Relaxed surfaces of UHfNb2C4 (P2/m)

Miller indices refer to the conventional cell with roughly a = 5.7 Å, b = 3.3 Å, c = 5.7 Å, beta = 109.5°. A slab's termination, or an adsorbate's site, needn't be the most stable one. Unless it was free, the lattice is the bulk crystal's, which may come from another functional.

A (111) slab (20 C, 5 Hf, 10 Nb and 5 U atoms), relaxed in r2SCAN:
40
Lattice="6.5447 0 0 0.0037 6.5618 0 0 0 24.7853" pbc="T T F"
U 1.623 1.619 7.609
C 3.234 6.5 7.743
C 0.011 3.275 7.763
C 3.248 3.284 7.761
C 0.029 6.524 7.791
Hf 4.876 1.652 7.89
Nb 4.864 4.855 7.947
Nb 1.668 4.867 7.977
C 4.86 4.852 10.007
Hf 3.244 0.044 10.113
C 1.625 1.659 10.06
C 4.89 1.669 10.088
Nb 0.02 3.241 10.112
Nb 3.262 3.254 10.085
C 1.643 4.879 10.057
U 6.528 6.561 10.135
C 3.256 3.244 12.328
C 3.295 0.046 12.415
Nb 1.653 1.665 12.393
Nb 4.925 1.665 12.393
C 0.011 3.284 12.37
Hf 1.655 4.946 12.393
U 4.927 4.946 12.393
C 0.05 0.085 12.457
U 3.326 3.331 14.65
Nb 0.044 0.075 14.701
Nb 3.285 0.088 14.673
C 1.681 1.671 14.726
C 4.961 1.66 14.698
Hf 0.061 3.286 14.673
C 1.667 5.012 14.728
C 4.994 5.039 14.779
Nb 1.642 5.025 16.808
Nb 4.99 5.037 16.838
Hf 4.974 1.678 16.895
C 0.058 0.046 17.024
C 3.295 0.055 17.022
C 0.076 3.391 17.042
C 3.281 3.367 16.994
U 1.683 1.71 17.176

A (10-1) slab (12 C, 3 Hf, 6 Nb and 3 U atoms), relaxed in r2SCAN with the first 8 atoms held:
24
Lattice="3.2574 0 0 0 6.595 0 0 0 27.0327" pbc="T T F"
C 0 6.589 12.343
Hf 1.629 1.674 12.352
C 0 3.355 12.362
Nb 1.629 4.972 12.352
C 1.629 4.912 14.647
U 0 0.034 14.669
C 1.629 1.751 14.69
Nb 0 3.332 14.669
C 0 0.025 7.697
C 0 3.232 7.798
Hf 1.629 4.991 7.795
Nb 1.629 1.561 7.897
C 1.629 1.575 10.004
C 1.629 5.04 10.028
U 0 3.325 10.074
Nb 0 6.589 10.085
C 0 0.057 17.012
Nb 1.629 1.718 16.974
C 0 3.3 17.046
Hf 1.629 4.935 16.96
Nb 0 0.056 19.065
C 1.629 1.625 19.274
C 1.629 5.047 19.294
U 0 3.331 19.393
